Relaxed crystal structures

LaSc12Zr3N16 (I4/mmm), relaxed in r2SCAN:
{"group": "I4/mmm", "cell": {"a": 6.472, "c": 18.268}, "sites": [["La", "2a", 0, 0, 0], ["Zr", "2b", 0, 0, 0.5], ["Sc", "4c", 0, 0.5, 0], ["Zr", "4d", 0, 0.5, 0.25], ["Sc", "4e", 0, 0, 0.2503], ["Sc", "16m", 0.2517, 0.2517, 0.1268], ["N", "8h", 0.2632, 0.2632, 0], ["N", "8f", 0.25, 0.25, 0.25], ["N", "4e", 0, 0, 0.1334], ["N", "4e", 0, 0, 0.3745], ["N", "8g", 0, 0.5, 0.1266]]}

Sc13Zr3N16 (I4/mmm), no spin, relaxed in r2SCAN:
{"group": "I4/mmm", "cell": {"a": 6.38, "c": 18.05}, "sites": [["Sc", "2a", 0, 0, 0], ["Zr", "2b", 0, 0, 0.5], ["Sc", "4c", 0, 0.5, 0], ["Zr", "4d", 0, 0.5, 0.25], ["Sc", "4e", 0, 0, 0.2502], ["Sc", "16m", 0.2486, 0.2486, 0.1242], ["N", "8h", 0.2512, 0.2512, 0], ["N", "8f", 0.25, 0.25, 0.25], ["N", "4e", 0, 0, 0.1248], ["N", "4e", 0, 0, 0.3759], ["N", "8g", 0, 0.5, 0.1256]]}

LaSc18Hf5N24 (I4/mmm), relaxed in r2SCAN:
{"group": "I4/mmm", "cell": {"a": 6.42, "c": 27.216}, "sites": [["La", "2a", 0, 0, 0], ["Hf", "2b", 0, 0, 0.5], ["Sc", "4c", 0, 0.5, 0], ["N", "8h", 0.2644, 0.2644, 0], ["Sc", "16m", 0.2518, 0.2518, 0.0852], ["N", "4e", 0, 0, 0.0895], ["N", "4e", 0, 0, 0.4161], ["N", "8g", 0, 0.5, 0.0857], ["Hf", "8g", 0, 0.5, 0.1674], ["Sc", "4e", 0, 0, 0.1682], ["Sc", "4e", 0, 0, 0.3321], ["N", "16m", 0.251, 0.251, 0.1675], ["Sc", "8f", 0.25, 0.25, 0.25], ["N", "4d", 0, 0.5, 0.25], ["N", "4e", 0, 0, 0.2505]]}

LaSc18Hf5N24 (I4/mmm), relaxed in PBEsol:
{"group": "I4/mmm", "cell": {"a": 6.377, "c": 27.029}, "sites": [["La", "2a", 0, 0, 0], ["Hf", "2b", 0, 0, 0.5], ["Sc", "4c", 0, 0.5, 0], ["N", "8h", 0.2639, 0.2639, 0], ["Sc", "16m", 0.2517, 0.2517, 0.0851], ["N", "4e", 0, 0, 0.0894], ["N", "4e", 0, 0, 0.4161], ["N", "8g", 0, 0.5, 0.0854], ["Hf", "8g", 0, 0.5, 0.1674], ["Sc", "4e", 0, 0, 0.1683], ["Sc", "4e", 0, 0, 0.3322], ["N", "16m", 0.2509, 0.2509, 0.1675], ["Sc", "8f", 0.25, 0.25, 0.25], ["N", "4d", 0, 0.5, 0.25], ["N", "4e", 0, 0, 0.2505]]}

BaSc11Zr4N16 (I4/mmm), relaxed in r2SCAN:
{"group": "I4/mmm", "cell": {"a": 6.495, "c": 18.372}, "sites": [["Ba", "2a", 0, 0, 0], ["Sc", "2b", 0, 0, 0.5], ["Zr", "4c", 0, 0.5, 0], ["Zr", "4d", 0, 0.5, 0.25], ["Sc", "4e", 0, 0, 0.2508], ["Sc", "16m", 0.2525, 0.2525, 0.1272], ["N", "8h", 0.2699, 0.2699, 0], ["N", "8f", 0.25, 0.25, 0.25], ["N", "4e", 0, 0, 0.1377], ["N", "4e", 0, 0, 0.3723], ["N", "8g", 0, 0.5, 0.1257]]}

LaSc19Hf4N24 (I4/mmm), relaxed in r2SCAN:
{"group": "I4/mmm", "cell": {"a": 6.418, "c": 27.237}, "sites": [["La", "2a", 0, 0, 0], ["Sc", "2b", 0, 0, 0.5], ["Hf", "4c", 0, 0.5, 0], ["N", "8h", 0.2639, 0.2639, 0], ["Sc", "16m", 0.2515, 0.2515, 0.086], ["N", "4e", 0, 0, 0.0898], ["N", "4e", 0, 0, 0.4134], ["N", "8g", 0, 0.5, 0.0825], ["Sc", "8g", 0, 0.5, 0.1682], ["Sc", "4e", 0, 0, 0.1682], ["Hf", "4e", 0, 0, 0.3321], ["N", "16m", 0.2538, 0.2538, 0.1676], ["Sc", "8f", 0.25, 0.25, 0.25], ["N", "4d", 0, 0.5, 0.25], ["N", "4e", 0, 0, 0.2511]]}

SrSc11Zr4N16 (I4/mmm), relaxed in r2SCAN:
{"group": "I4/mmm", "cell": {"a": 6.447, "c": 18.259}, "sites": [["Sr", "2a", 0, 0, 0], ["Sc", "2b", 0, 0, 0.5], ["Zr", "4c", 0, 0.5, 0], ["Zr", "4d", 0, 0.5, 0.25], ["Sc", "4e", 0, 0, 0.2503], ["Sc", "16m", 0.2512, 0.2512, 0.1262], ["N", "8h", 0.2635, 0.2635, 0], ["N", "8f", 0.25, 0.25, 0.25], ["N", "4e", 0, 0, 0.1338], ["N", "4e", 0, 0, 0.3732], ["N", "8g", 0, 0.5, 0.1254]]}

SrSc18Hf5N24 (I4/mmm), relaxed in r2SCAN:
{"group": "I4/mmm", "cell": {"a": 6.413, "c": 27.17}, "sites": [["Sr", "2a", 0, 0, 0], ["Hf", "2b", 0, 0, 0.5], ["Hf", "4c", 0, 0.5, 0], ["N", "8h", 0.2642, 0.2642, 0], ["Sc", "16m", 0.2485, 0.2485, 0.0858], ["N", "4e", 0, 0, 0.0901], ["N", "4e", 0, 0, 0.4154], ["N", "8g", 0, 0.5, 0.0822], ["Sc", "8g", 0, 0.5, 0.1681], ["Sc", "4e", 0, 0, 0.1683], ["Hf", "4e", 0, 0, 0.3325], ["N", "16m", 0.254, 0.254, 0.1673], ["Sc", "8f", 0.25, 0.25, 0.25], ["N", "4d", 0, 0.5, 0.25], ["N", "4e", 0, 0, 0.2514]]}

LaSc18Hf5N24 (P-3m1), relaxed in r2SCAN:
{"group": "P-3m1", "cell": {"a": 6.416, "c": 15.724}, "sites": [["La", "1a", 0, 0, 0], ["Sc", "3e", 0.5, 0, 0], ["Hf", "1b", 0, 0, 0.5], ["Sc", "3f", 0.5, 0, 0.5], ["Hf", "2d", "1/3", "2/3", 0.1701], ["Sc", "6i", 0.8321, 0.1679, 0.17], ["Hf", "2d", "1/3", "2/3", 0.6644], ["Sc", "6i", 0.1664, 0.8336, 0.3353], ["N", "6i", 0.1768, 0.8232, 0.0915], ["N", "2d", "1/3", "2/3", 0.916], ["N", "6i", 0.5023, 0.4977, 0.2542], ["N", "2c", 0, 0, 0.2523], ["N", "6i", 0.8336, 0.1664, 0.4179], ["N", "2d", "1/3", "2/3", 0.4177]]}
